Relaxed structures: Cmcm Gd3NbO7(100) on F-43m GaP(110)

1 cell of Gd3NbO7(100) on 4 of GaP(110), with [001] along [1-10]; the film is strained by +3.1% and +2.3% in the plane and −0.5% along its normal. The learned potential PET-MAD placed the film on the substrate, for up to three pairs of terminations. DFT then relaxed up to 6 Å on each side of the interface, with the rest of the substrate held and the rest of the film rigid, and the same atoms of each slab alone.

The interface (40 Ga, 30 Gd, 10 Nb, 70 O and 40 P atoms), relaxed in r2SCAN+rVV10:
190
Lattice="7.6854 0 0 0 10.8689 0 0 0 51.2" pbc="T T F"
P 3.837 1.202 6.824
P 7.679 1.202 6.824
P 3.837 6.637 6.824
P 7.679 6.637 6.824
Ga 1.916 2.338 7.424
Ga 5.758 2.338 7.424
Ga 1.916 7.773 7.424
Ga 5.758 7.773 7.424
Ga -0.001 0.001 8.873
Ga 3.842 0.001 8.873
Ga -0.001 5.435 8.873
Ga 3.842 5.435 8.873
P 1.919 4.078 8.959
P 5.762 4.078 8.959
P 1.919 9.512 8.959
P 5.762 9.512 8.959
P -0.001 1.336 10.851
P 3.842 1.336 10.851
Ga 1.922 2.704 10.888
Ga 5.765 2.704 10.888
P -0.001 6.77 10.851
P 3.842 6.77 10.851
Ga 1.922 8.138 10.888
Ga 5.765 8.138 10.888
Ga 0 0 12.787
Ga 3.843 0 12.787
P 1.921 4.076 12.787
P 5.764 4.076 12.787
Ga 0 5.434 12.787
Ga 3.843 5.434 12.787
P 1.921 9.51 12.787
P 5.764 9.51 12.787
P 0 1.359 14.708
P 3.843 1.359 14.708
Ga 1.921 2.717 14.708
Ga 5.764 2.717 14.708
P 0 6.793 14.708
P 3.843 6.793 14.708
Ga 1.921 8.152 14.708
Ga 5.764 8.152 14.708
Ga 0 0 16.629
Ga 3.843 0 16.629
P 1.921 4.076 16.629
P 5.764 4.076 16.629
Ga 0 5.434 16.629
Ga 3.843 5.434 16.629
P 1.921 9.51 16.629
P 5.764 9.51 16.629
P 0 1.359 18.551
P 3.843 1.359 18.551
Ga 1.921 2.717 18.551
Ga 5.764 2.717 18.551
P 0 6.793 18.551
P 3.843 6.793 18.551
Ga 1.921 8.152 18.551
Ga 5.764 8.152 18.551
P 5.776 4.1 20.446
P 1.927 9.513 20.441
P 1.917 4.078 20.476
Ga 3.842 5.433 20.493
Ga 0.007 5.456 20.501
P 5.76 9.477 20.506
Ga 3.857 10.864 20.451
Ga 7.673 10.859 20.475
P 3.861 1.443 22.342
Ga 1.952 8.127 22.327
P -0.001 1.346 22.398
Ga 1.885 2.759 22.431
Ga 5.818 2.752 22.353
P 3.845 6.738 22.475
P 7.684 6.822 22.465
Ga 5.735 8.165 22.501
Ga 3.973 10.575 23.831
P 1.977 9.512 24.191
Ga 7.651 10.7 24.221
P 5.779 4.01 24.326
Ga 3.82 5.206 24.321
Ga 0.031 5.354 24.316
P 1.886 3.902 24.46
P 5.751 9.352 24.551
O 0.215 0.663 25.859
O 3.893 6.107 26.086
Gd 2.047 7.468 26.087
Gd 7.298 2.655 26.21
O 0.234 6.169 26.159
O 0.984 3.738 27.565
O 1.855 8.967 27.575
O 5.943 1.848 27.699
O 6.032 4.954 27.811
Nb 4.196 5.582 27.941
Gd 0.448 10.685 27.93
Nb 0.301 5.454 28.058
O 2.184 6.174 28.083
O 6.088 9.788 28.124
Gd 4.334 0.289 28.199
O 2.247 1.074 28.247
O 3.804 4.09 28.996
O 4.422 6.981 29.115
O 0.035 6.901 29.354
Gd 1.934 2.774 29.597
Gd 5.926 3.057 29.581
Gd 2.209 8.05 29.597
O 0.173 4.345 29.741
Gd 6.049 8.507 29.841
O 3.829 9.667 30.026
O 4.454 1.422 30.136
O 7.572 1.444 30.154
O 0.594 9.604 30.196
Nb 0.17 0.113 31.521
O 2.244 3.988 31.509
Gd 0.112 5.622 31.534
Nb 3.987 0.122 31.585
O 2.127 0.769 31.577
O 5.872 4.18 31.606
O 2.103 6.894 31.56
O 5.973 7.009 31.567
O 5.995 10.239 31.558
Gd 4.001 5.483 31.851
O 4.342 1.497 32.891
O 3.767 9.569 32.894
O 0.011 1.443 33.048
O 0.389 9.643 33.066
Gd 2.169 2.654 33.283
Gd 5.912 8.398 33.29
Gd 6.006 2.976 33.506
Gd 2.071 8.1 33.513
O 4.234 6.865 33.729
O 3.854 4.193 33.75
O 0.502 4.125 33.917
O 7.609 6.939 33.906
Gd 0.177 0.137 34.991
O 2.118 1.457 35.246
O 5.996 1.649 35.24
O 5.96 4.83 35.243
Nb 0.116 5.512 35.201
O 2.116 6.244 35.243
O 5.959 9.616 35.243
Nb 3.958 5.551 35.283
O 2.16 9.421 35.251
Gd 4.021 0.073 35.48
O 3.767 4.135 36.588
O 4.342 6.931 36.585
O 0.011 6.878 36.742
O 0.389 4.209 36.76
Gd 5.912 2.964 36.984
Gd 2.169 8.089 36.977
Gd 2.071 2.665 37.208
Gd 6.006 8.41 37.2
O 4.234 1.431 37.423
O 3.854 9.627 37.444
O 7.609 1.505 37.6
O 0.502 9.559 37.611
Gd 0.177 5.571 38.685
Nb 0.116 0.078 38.895
O 2.116 0.809 38.937
O 2.16 3.987 38.945
O 5.959 4.181 38.937
O 2.118 6.891 38.941
O 5.996 7.084 38.935
O 5.96 10.264 38.937
Nb 3.958 0.117 38.977
Gd 4.021 5.507 39.174
O 4.441 1.476 40.296
O 0.598 9.632 40.343
O 7.633 1.397 40.446
O 3.704 9.647 40.355
Gd 2.219 2.593 40.669
Gd 5.83 8.427 40.719
Gd 6.025 3.005 40.86
O 4.144 6.88 40.947
Gd 2.094 8.037 40.913
O 3.841 4.202 41.107
O 0.52 4.077 41.239
O 7.575 6.99 41.373
O 6.078 9.986 42.193
Gd 0.433 10.809 42.199
O 2.255 1.218 42.322
O 5.982 4.868 42.363
Nb 0.299 5.478 42.435
Gd 4.335 0.387 42.614
Nb 4.039 5.598 42.588
O 2.123 6.154 42.585
O 1.823 9.121 42.849
O 5.895 2.035 42.941
O 4.575 7.143 43.541
O 3.998 4.453 44.09
Gd 5.957 3.689 44.206
O 0.065 4.953 44.219
Gd 3.148 8.529 44.34
O 4.01 10.304 44.502

The strained slab of Cmcm Gd3NbO7(100) alone (30 Gd, 10 Nb and 70 O atoms), relaxed in r2SCAN+rVV10:
110
Lattice="7.6854 0 0 0 10.8689 0 0 0 32" pbc="T T F"
O 0.242 0.936 6.624
Gd 7.104 2.747 6.932
O 3.931 6.068 6.94
Gd 2.084 7.268 6.91
O 0.244 6.19 7.037
O 0.921 3.683 8.21
O 1.948 8.975 8.154
O 5.756 1.955 8.353
Gd 0.486 10.712 8.482
O 6.041 4.893 8.59
Nb 4.233 5.595 8.726
Nb 0.292 5.45 8.801
O 6.109 9.807 8.782
O 2.189 6.187 8.855
Gd 4.321 0.291 8.966
O 2.259 1.039 9.017
O 3.784 4.097 9.78
O 4.429 7.021 9.883
O 0.027 6.909 10.083
Gd 1.932 2.767 10.332
Gd 5.926 3.07 10.328
Gd 2.211 8.094 10.311
O 0.208 4.317 10.482
Gd 6.073 8.542 10.546
O 3.842 9.677 10.749
O 4.481 1.421 10.877
O 7.55 1.459 10.869
O 0.603 9.627 10.897
Nb 0.145 0.119 12.224
O 2.252 4.002 12.24
Gd 0.114 5.647 12.244
Nb 3.96 0.14 12.315
O 2.128 0.795 12.278
O 5.873 4.207 12.322
O 2.112 6.93 12.253
O 5.999 7.043 12.277
O 6.001 10.251 12.27
Gd 3.993 5.491 12.555
O 4.349 1.507 13.607
O 3.773 9.579 13.61
O 0.018 1.454 13.764
O 0.395 9.654 13.782
Gd 2.175 2.665 13.999
Gd 5.918 8.409 14.006
Gd 6.013 2.987 14.222
Gd 2.078 8.11 14.229
O 4.24 6.875 14.445
O 3.861 4.203 14.466
O 0.508 4.135 14.633
O 7.615 6.949 14.621
Gd 0.184 0.147 15.707
Nb 0.123 5.523 15.917
O 2.125 1.467 15.962
O 6.003 1.66 15.956
O 5.966 4.84 15.959
Nb 3.965 5.561 15.999
O 2.123 6.254 15.959
O 2.167 9.432 15.967
O 5.965 9.626 15.959
Gd 4.028 0.083 16.196
O 3.773 4.145 17.304
O 4.349 6.942 17.301
O 0.395 4.219 17.476
O 0.018 6.888 17.458
Gd 5.918 2.974 17.7
Gd 2.175 8.099 17.693
Gd 2.078 2.676 17.924
Gd 6.013 8.421 17.916
O 4.24 1.441 18.139
O 3.861 9.638 18.16
O 7.615 1.515 18.316
O 0.508 9.569 18.327
Gd 0.184 5.582 19.401
Nb 0.123 0.088 19.611
Nb 3.965 0.127 19.693
O 2.123 0.82 19.653
O 2.167 3.998 19.661
O 5.965 4.192 19.653
O 2.125 6.901 19.657
O 6.003 7.094 19.651
O 5.966 10.274 19.653
Gd 4.028 5.518 19.89
O 4.447 1.486 21.012
O 0.605 9.642 21.059
O 3.71 9.658 21.071
O 7.639 1.408 21.162
Gd 2.225 2.603 21.385
Gd 5.837 8.437 21.435
Gd 6.032 3.016 21.576
Gd 2.101 8.047 21.629
O 4.15 6.89 21.663
O 3.848 4.212 21.823
O 0.527 4.088 21.955
O 7.581 7 22.089
O 6.085 9.997 22.909
Gd 0.44 10.819 22.915
O 2.262 1.228 23.038
O 5.988 4.879 23.078
Nb 0.305 5.489 23.151
Gd 4.341 0.397 23.33
Nb 4.046 5.609 23.303
O 2.129 6.164 23.3
O 1.829 9.131 23.565
O 5.902 2.046 23.657
O 4.582 7.154 24.257
O 4.005 4.464 24.806
Gd 5.963 3.7 24.922
O 0.072 4.963 24.935
Gd 3.155 8.539 25.056
O 4.017 10.314 25.218

The interface (40 Ga, 30 Gd, 10 Nb, 70 O and 40 P atoms), relaxed in r2SCAN+rVV10:
190
Lattice="7.6854 0 0 0 10.8689 0 0 0 50.4" pbc="T T F"
P 3.837 1.202 6.523
P 7.679 1.202 6.523
P 3.837 6.637 6.523
P 7.679 6.637 6.523
Ga 1.916 2.338 7.123
Ga 5.758 2.338 7.123
Ga 1.916 7.773 7.123
Ga 5.758 7.773 7.123
Ga -0.001 0.001 8.572
Ga 3.842 0.001 8.572
Ga -0.001 5.435 8.572
Ga 3.842 5.435 8.572
P 1.919 4.078 8.658
P 5.762 4.078 8.658
P 1.919 9.512 8.658
P 5.762 9.512 8.658
P -0.001 1.336 10.55
P 3.842 1.336 10.55
P -0.001 6.77 10.55
P 3.842 6.77 10.55
Ga 1.922 2.704 10.587
Ga 5.765 2.704 10.587
Ga 1.922 8.138 10.587
Ga 5.765 8.138 10.587
Ga 0 0 12.486
Ga 3.843 0 12.486
P 1.921 4.076 12.486
P 5.764 4.076 12.486
Ga 0 5.434 12.486
Ga 3.843 5.434 12.486
P 1.921 9.51 12.486
P 5.764 9.51 12.486
P 0 1.359 14.407
P 3.843 1.359 14.407
Ga 1.921 2.717 14.407
Ga 5.764 2.717 14.407
P 0 6.793 14.407
P 3.843 6.793 14.407
Ga 1.921 8.152 14.407
Ga 5.764 8.152 14.407
Ga 0 0 16.328
Ga 3.843 0 16.328
P 1.921 4.076 16.328
P 5.764 4.076 16.328
Ga 0 5.434 16.328
Ga 3.843 5.434 16.328
P 1.921 9.51 16.328
P 5.764 9.51 16.328
P 0 1.359 18.25
P 3.843 1.359 18.25
Ga 1.921 2.717 18.25
Ga 5.764 2.717 18.25
P 0 6.793 18.25
P 3.843 6.793 18.25
Ga 1.921 8.152 18.25
Ga 5.764 8.152 18.25
P 1.925 4.114 20.149
P 5.768 4.122 20.111
Ga 0.004 10.814 20.122
Ga 3.851 10.815 20.122
Ga 0.007 5.486 20.238
Ga 3.842 5.486 20.239
P 1.928 9.466 20.181
P 5.77 9.45 20.223
Ga 5.776 2.683 21.933
P 0.039 1.382 21.987
P 3.823 1.387 21.983
Ga 1.931 2.815 22.097
Ga 1.931 8.123 22.13
Ga 5.767 8.131 22.239
P 0.014 6.766 22.279
P 3.844 6.759 22.281
Ga 3.883 10.593 23.554
Ga 7.652 10.584 23.557
P 5.786 3.953 23.818
Ga 0.052 5.123 24.112
Ga 3.84 5.123 24.13
P 1.928 9.483 24.135
P 1.944 3.776 24.162
P 5.764 9.478 24.305
O 0.057 5.845 25.914
O 3.852 5.863 25.898
Gd 1.944 7.029 25.912
Gd 5.843 2.497 26.164
O 0.242 3.122 26.63
O 3.774 3.115 26.634
O 5.861 0.842 27.531
O 1.82 8.439 27.457
O 5.837 4.279 27.64
Nb 0.111 4.657 27.634
Nb 3.854 4.666 27.658
O 1.979 5.388 27.699
O 5.905 8.959 27.943
O 2.038 0.406 27.976
Gd 0.124 10.116 28.026
Gd 4.041 10.227 28.032
O 4.134 6.188 28.95
O 7.587 6.074 29.136
O 0.242 3.44 29.237
O 3.739 3.512 29.274
Gd 2.05 7.212 29.368
Gd 5.817 2.223 29.461
Gd 2.025 1.92 29.555
Gd 5.828 7.508 29.556
O 4.226 0.651 29.903
O 3.632 8.885 29.86
O 7.43 0.611 29.964
O 0.465 8.859 29.983
Gd 0.072 4.751 31.181
O 1.991 6.093 31.343
O 1.991 0.003 31.374
O 1.96 3.229 31.393
O 5.876 3.327 31.376
O 5.849 6.162 31.373
O 5.839 9.432 31.356
Nb 7.659 10.123 31.373
Nb 3.809 10.154 31.411
Gd 3.895 4.673 31.537
O 4.214 0.665 32.697
O 3.638 8.737 32.7
O 7.568 0.612 32.854
O 0.26 8.812 32.872
Gd 2.041 1.823 33.089
Gd 5.784 7.566 33.096
Gd 5.878 2.144 33.312
Gd 1.943 7.268 33.319
O 4.106 6.033 33.535
O 3.726 3.361 33.556
O 0.373 3.293 33.723
O 7.48 6.107 33.712
Gd 0.049 10.174 34.797
O 5.868 0.818 35.047
O 5.831 3.998 35.049
Nb 7.674 4.68 35.007
O 1.988 5.412 35.049
O 5.831 8.784 35.049
O 1.99 0.625 35.053
Nb 3.83 4.719 35.089
O 2.032 8.59 35.057
Gd 3.893 10.11 35.286
O 3.638 3.303 36.394
O 4.214 6.099 36.391
O 7.568 6.046 36.548
O 0.26 3.377 36.566
Gd 5.784 2.132 36.791
Gd 2.041 7.257 36.783
Gd 1.943 1.834 37.014
Gd 5.878 7.579 37.007
O 4.106 0.599 37.229
O 3.726 8.796 37.25
O 7.48 0.673 37.406
O 0.373 8.727 37.417
Gd 0.049 4.74 38.491
O 5.831 3.35 38.743
O 1.99 6.059 38.747
O 5.868 6.252 38.741
O 5.831 9.432 38.743
Nb 7.674 10.115 38.701
O 1.988 10.846 38.743
O 2.032 3.156 38.751
Nb 3.83 10.154 38.783
Gd 3.893 4.676 38.98
O 3.485 8.793 40.128
O 4.302 0.517 40.192
O 7.419 0.619 40.192
O 0.374 8.86 40.264
Gd 1.96 1.931 40.567
Gd 5.875 7.454 40.568
Gd 5.898 2.245 40.669
Gd 1.912 7.158 40.666
O 3.762 3.326 40.877
O 4.103 6.017 40.89
O 0.295 3.329 41.003
O 7.568 6.08 40.959
Gd 3.764 9.977 42.02
Gd 7.616 10.263 42.004
O 1.951 0.356 42.128
O 5.751 9.029 42.125
O 5.856 4.1 42.332
O 2.025 5.292 42.327
Nb 0.09 4.72 42.49
Nb 3.93 4.662 42.491
O 6.017 1.014 42.684
O 2.2 8.378 42.679
O 3.835 3.241 43.719
O 4.053 5.986 43.82
O 0.051 6.138 43.769
O 0.154 3.416 43.869
Gd 5.881 2.596 43.984
Gd 2.064 6.79 43.982

The strained slab of Cmcm Gd3NbO7(100) alone (30 Gd, 10 Nb and 70 O atoms), relaxed in r2SCAN+rVV10:
110
Lattice="7.6854 0 0 0 10.8689 0 0 0 32" pbc="T T F"
Gd 5.828 2.557 7.007
Gd 2.019 6.777 7.022
O 3.833 3.394 7.199
O 0.004 5.97 7.191
O 0.201 3.23 7.276
O 4.071 6.141 7.372
O 5.747 0.938 8.316
O 1.876 8.39 8.334
Nb 0.112 4.642 8.524
Nb 3.954 4.681 8.584
O 5.869 4.053 8.693
O 2.02 5.267 8.691
O 2.076 0.368 8.856
O 5.953 8.961 8.871
Gd 0.229 9.999 9.016
Gd 4.064 10.184 8.998
O 0.292 3.316 10.126
O 3.755 3.309 10.096
O 7.603 5.997 10.098
O 4.126 5.985 10.186
Gd 5.846 2.19 10.351
Gd 2.081 7.131 10.361
Gd 2.044 1.887 10.488
Gd 5.832 7.426 10.483
O 4.3 0.547 10.837
O 3.655 8.806 10.784
O 7.44 0.509 10.86
O 0.526 8.79 10.927
Gd 0.107 4.671 12.084
O 2.008 3.189 12.314
O 5.897 3.285 12.283
O 1.993 6.045 12.29
O 5.931 6.14 12.313
O 5.875 9.365 12.281
Nb 3.842 10.112 12.343
Nb 7.682 10.075 12.313
O 2.023 10.825 12.293
Gd 3.948 4.662 12.395
O 4.249 0.62 13.623
O 3.674 8.693 13.626
O 7.604 0.567 13.78
O 0.295 8.767 13.798
Gd 2.076 1.778 14.015
Gd 5.819 7.522 14.023
Gd 5.913 2.099 14.238
Gd 1.978 7.223 14.245
O 3.761 3.317 14.482
O 4.141 5.989 14.461
O 0.409 3.248 14.649
O 7.516 6.063 14.638
Gd 0.084 10.129 15.723
Nb 0.023 4.636 15.933
O 2.026 0.58 15.979
O 5.903 0.773 15.973
O 5.867 3.953 15.975
Nb 3.865 4.675 16.015
O 2.023 5.367 15.975
O 2.067 8.545 15.983
O 5.866 8.739 15.975
Gd 3.928 10.065 16.212
O 3.674 3.258 17.32
O 4.249 6.055 17.317
O 0.295 3.332 17.492
O 7.604 6.001 17.474
Gd 5.819 2.087 17.717
Gd 2.076 7.212 17.709
Gd 1.978 1.789 17.94
Gd 5.913 7.534 17.933
O 4.141 0.554 18.155
O 3.761 8.751 18.176
O 7.516 0.628 18.332
O 0.409 8.682 18.343
Gd 0.084 4.695 19.417
Nb 0.023 10.07 19.627
O 2.067 3.111 19.677
O 5.866 3.305 19.669
O 2.026 6.014 19.673
O 5.903 6.207 19.667
O 5.867 9.387 19.669
Nb 3.865 10.109 19.709
O 2.023 10.802 19.669
Gd 3.928 4.631 19.906
O 4.337 0.472 21.118
O 7.455 0.574 21.118
O 3.52 8.748 21.055
O 0.41 8.815 21.19
Gd 1.995 1.886 21.493
Gd 5.91 7.409 21.494
Gd 5.933 2.2 21.595
Gd 1.947 7.114 21.593
O 3.797 3.282 21.803
O 4.138 5.972 21.816
O 0.33 3.284 21.929
O 7.603 6.035 21.885
Gd 3.799 9.932 22.946
Gd 7.652 10.218 22.93
O 1.986 0.311 23.055
O 5.786 8.984 23.051
O 5.891 4.055 23.258
O 2.06 5.247 23.253
Nb 3.966 4.617 23.417
Nb 0.125 4.675 23.416
O 6.052 0.969 23.61
O 2.236 8.333 23.606
O 3.87 3.196 24.645
O 4.088 5.941 24.746
O 0.086 6.094 24.695
O 0.189 3.371 24.795
Gd 5.916 2.551 24.91
Gd 2.099 6.745 24.908

The interface (40 Ga, 30 Gd, 10 Nb, 70 O and 40 P atoms), relaxed in r2SCAN+rVV10:
190
Lattice="7.6854 0 0 0 10.8689 0 0 0 50.4" pbc="T T F"
P 3.837 1.202 6.508
P 7.679 1.202 6.508
P 3.837 6.637 6.508
P 7.679 6.637 6.508
Ga 1.916 2.338 7.108
Ga 5.758 2.338 7.108
Ga 1.916 7.773 7.108
Ga 5.758 7.773 7.108
Ga -0.001 0.001 8.557
Ga 3.842 0.001 8.557
P 1.919 4.078 8.643
P 5.762 4.078 8.643
Ga -0.001 5.435 8.557
Ga 3.842 5.435 8.557
P 1.919 9.512 8.643
P 5.762 9.512 8.643
P -0.001 1.336 10.534
P 3.842 1.336 10.534
P -0.001 6.77 10.534
P 3.842 6.77 10.534
Ga 1.922 2.704 10.572
Ga 5.765 2.704 10.572
Ga 1.922 8.138 10.572
Ga 5.765 8.138 10.572
Ga 0 0 12.47
Ga 3.843 0 12.47
P 1.921 4.076 12.47
P 5.764 4.076 12.47
Ga 0 5.434 12.47
Ga 3.843 5.434 12.47
P 1.921 9.51 12.47
P 5.764 9.51 12.47
P 0 1.359 14.392
P 3.843 1.359 14.392
Ga 1.921 2.717 14.392
Ga 5.764 2.717 14.392
P 0 6.793 14.392
P 3.843 6.793 14.392
Ga 1.921 8.152 14.392
Ga 5.764 8.152 14.392
Ga 0 0 16.313
Ga 3.843 0 16.313
P 1.921 4.076 16.313
P 5.764 4.076 16.313
Ga 0 5.434 16.313
Ga 3.843 5.434 16.313
P 1.921 9.51 16.313
P 5.764 9.51 16.313
P 0 1.359 18.235
P 3.843 1.359 18.235
Ga 1.921 2.717 18.235
Ga 5.764 2.717 18.235
P 0 6.793 18.235
P 3.843 6.793 18.235
Ga 1.921 8.152 18.235
Ga 5.764 8.152 18.235
P 1.925 4.111 20.146
P 5.765 4.122 20.099
Ga 0.006 10.823 20.11
Ga 3.845 10.827 20.113
Ga 0.007 5.481 20.217
Ga 3.84 5.484 20.216
P 1.927 9.469 20.185
P 5.767 9.461 20.182
P 0.013 1.41 21.966
P 3.84 1.409 21.978
Ga 5.771 2.772 21.993
Ga 1.925 2.793 22.085
Ga 5.766 8.1 22.133
Ga 1.929 8.138 22.165
P 3.822 6.747 22.255
P 0.032 6.759 22.252
Ga 0.098 10.581 23.49
Ga 3.746 10.575 23.502
P 5.796 4.062 23.868
Ga 0.173 5.143 24.102
Ga 3.71 5.123 24.119
P 5.77 9.573 24.116
P 1.926 3.669 24.201
P 1.918 9.403 24.237
O 0.005 5.882 25.844
O 3.844 5.977 25.816
Gd 5.706 2.039 25.853
Gd 5.777 7.098 25.853
O 4.201 3.284 26.562
O 6.992 3.172 27.048
O 5.684 8.574 27.334
O 5.743 0.627 27.531
O 1.995 0.78 27.521
O 1.918 4.454 27.532
Nb 3.84 4.848 27.555
O 5.754 5.594 27.633
Nb 0.035 4.872 27.653
O 1.973 8.953 27.754
Gd 0.212 10.306 27.874
Gd 3.758 10.256 27.907
O 0.207 6.344 28.866
O 3.66 6.207 29.016
Gd 1.977 2.356 29.093
O 4.047 3.594 29.095
Gd 6 2.213 29.31
O 0.018 3.749 29.324
Gd 5.799 7.366 29.27
Gd 1.946 7.686 29.506
O 0.227 0.809 29.711
O 7.46 9 29.719
O 3.582 0.731 29.828
O 4.165 8.95 29.821
Gd 3.864 4.806 31.081
O 5.76 3.284 31.205
O 2.049 3.39 31.226
O 5.79 6.186 31.219
O 1.958 6.256 31.249
O 1.953 9.571 31.224
Nb 3.894 10.297 31.236
O 5.797 0.01 31.287
Nb 0.032 10.261 31.275
Gd 0.074 4.785 31.42
O 0.329 0.788 32.558
O 7.439 8.86 32.561
O 3.683 0.735 32.715
O 4.061 8.934 32.733
Gd 5.841 1.946 32.95
Gd 1.898 7.689 32.957
Gd 1.993 2.267 33.173
Gd 5.743 7.391 33.181
O 7.526 3.484 33.417
O 0.22 6.156 33.396
O 4.174 3.416 33.584
O 3.595 6.23 33.573
Gd 3.849 10.297 34.658
O 5.79 0.748 34.913
O 1.983 0.94 34.908
O 1.946 4.121 34.91
Nb 3.788 4.803 34.868
O 5.788 5.535 34.91
O 5.832 8.713 34.918
O 1.945 8.907 34.91
Nb 7.631 4.842 34.95
Gd 0.008 10.233 35.147
O 7.439 3.426 36.255
O 0.329 6.222 36.252
O 4.061 3.5 36.427
O 3.683 6.169 36.409
Gd 5.841 7.38 36.644
Gd 1.898 2.255 36.652
Gd 5.743 1.957 36.875
Gd 1.993 7.702 36.868
O 0.22 0.722 37.09
O 7.526 8.919 37.111
O 3.595 0.796 37.267
O 4.174 8.85 37.278
Gd 3.849 4.862 38.352
O 5.788 0.1 38.604
O 5.832 3.278 38.612
O 1.945 3.472 38.604
O 5.79 6.182 38.608
O 1.983 6.375 38.602
O 1.946 9.555 38.604
Nb 3.788 10.238 38.562
Nb 7.631 10.277 38.644
Gd 0.008 4.798 38.841
O 0.512 0.665 39.971
O 3.625 0.768 40.129
O 4.177 8.933 40.056
O 7.459 8.951 40.092
Gd 1.846 7.707 40.302
Gd 5.618 2.223 40.471
Gd 1.969 2.362 40.519
O 4.003 3.856 40.464
O 0.158 6.204 40.637
O 7.511 3.514 40.774
Gd 5.803 7.348 40.778
O 3.44 6.526 41.543
O 5.95 0.643 41.92
Gd 4.168 10.229 41.862
O 1.961 4.088 42.046
Gd 0.046 10.371 41.955
O 5.82 5.367 42.194
Nb 4.032 4.608 42.296
Nb 0.065 4.869 42.317
O 2.118 9.024 42.28
O 5.771 8.826 42.38
O 1.591 1.142 42.604
O 4.127 2.844 42.909
O 0.756 6.394 43.212
Gd 2.636 7.21 43.435
Gd 2.012 2.799 43.782
O 0.04 3.71 43.774
O 3.363 5.224 43.993

The strained slab of Cmcm Gd3NbO7(100) alone (30 Gd, 10 Nb and 70 O atoms), relaxed in r2SCAN+rVV10:
110
Lattice="7.6854 0 0 0 10.8689 0 0 0 32" pbc="T T F"
O 4.362 4.484 6.944
Gd 5.6 6.672 7.019
O 7.561 5.689 7.05
Gd 4.649 2.305 7.523
O 3.48 6.82 7.938
O 2.88 1.153 8.116
O 6.708 3.109 8.188
O 5.897 8.473 8.239
O 5.68 0.576 8.602
O 1.858 4.251 8.572
Nb 3.594 5.084 8.617
Nb 7.582 4.716 8.652
O 1.813 9.162 8.834
O 5.71 5.561 8.876
Gd 7.491 9.996 8.893
Gd 3.785 10.146 8.895
O 4.186 3.237 9.476
O 0.227 6.157 10.042
Gd 2.074 2.303 10.076
Gd 6.132 2.095 10.382
O 0.117 3.527 10.433
O 3.68 5.93 10.393
Gd 5.807 7.244 10.363
Gd 1.965 7.56 10.405
O 0.352 0.628 10.594
O 3.453 0.584 10.826
O 4.207 8.869 10.83
O 7.364 8.888 10.795
O 5.841 0.098 12.182
O 5.617 3.27 12.168
O 2.221 3.356 12.175
O 1.979 9.499 12.212
Nb 0.193 10.23 12.247
Nb 4.027 10.29 12.216
Gd 0.152 4.846 12.302
O 5.864 6.148 12.297
O 1.939 6.301 12.273
Gd 3.919 4.822 12.365
O 0.356 0.796 13.542
O 7.466 8.868 13.545
O 3.71 0.743 13.698
O 4.088 8.943 13.716
Gd 5.868 1.954 13.934
Gd 1.926 7.698 13.941
Gd 2.02 2.276 14.157
Gd 5.77 7.399 14.164
O 7.554 3.493 14.401
O 0.248 6.165 14.38
O 4.201 3.424 14.568
O 3.622 6.239 14.556
Gd 3.876 10.305 15.642
O 5.818 0.756 15.897
O 2.01 0.949 15.891
O 1.974 4.129 15.894
Nb 3.816 4.811 15.852
Nb 7.658 4.851 15.934
O 5.816 5.543 15.894
O 5.859 8.721 15.902
O 1.973 8.915 15.893
Gd 0.035 10.241 16.131
O 7.466 3.434 17.239
O 0.356 6.231 17.236
O 4.088 3.508 17.411
O 3.71 6.177 17.393
Gd 1.926 2.263 17.635
Gd 5.868 7.388 17.628
Gd 5.77 1.965 17.858
Gd 2.02 7.71 17.851
O 0.248 0.73 18.074
O 7.554 8.927 18.095
O 3.622 0.804 18.25
O 4.201 8.858 18.262
Gd 3.876 4.871 19.336
Nb 3.816 10.246 19.546
O 5.816 0.109 19.588
O 5.859 3.287 19.596
O 1.973 3.481 19.588
O 5.818 6.191 19.591
O 2.01 6.383 19.585
O 1.974 9.563 19.588
Nb 7.658 10.285 19.628
Gd 0.035 4.807 19.825
O 0.539 0.673 20.954
O 4.204 8.941 21.04
O 3.652 0.777 21.113
O 7.486 8.959 21.075
Gd 1.874 7.715 21.286
O 4.031 3.864 21.447
Gd 5.646 2.231 21.455
Gd 1.996 2.37 21.503
O 0.185 6.212 21.621
O 7.538 3.522 21.757
Gd 5.83 7.356 21.761
O 3.467 6.534 22.527
Gd 4.195 10.237 22.846
O 5.978 0.651 22.904
Gd 0.074 10.38 22.939
O 1.989 4.096 23.029
O 5.848 5.375 23.177
Nb 4.059 4.617 23.28
Nb 0.092 4.877 23.301
O 2.146 9.032 23.264
O 5.798 8.835 23.364
O 1.619 1.15 23.587
O 4.154 2.852 23.893
O 0.783 6.402 24.196
Gd 2.663 7.218 24.419
Gd 2.039 2.808 24.766
O 0.068 3.718 24.758
O 3.39 5.232 24.977
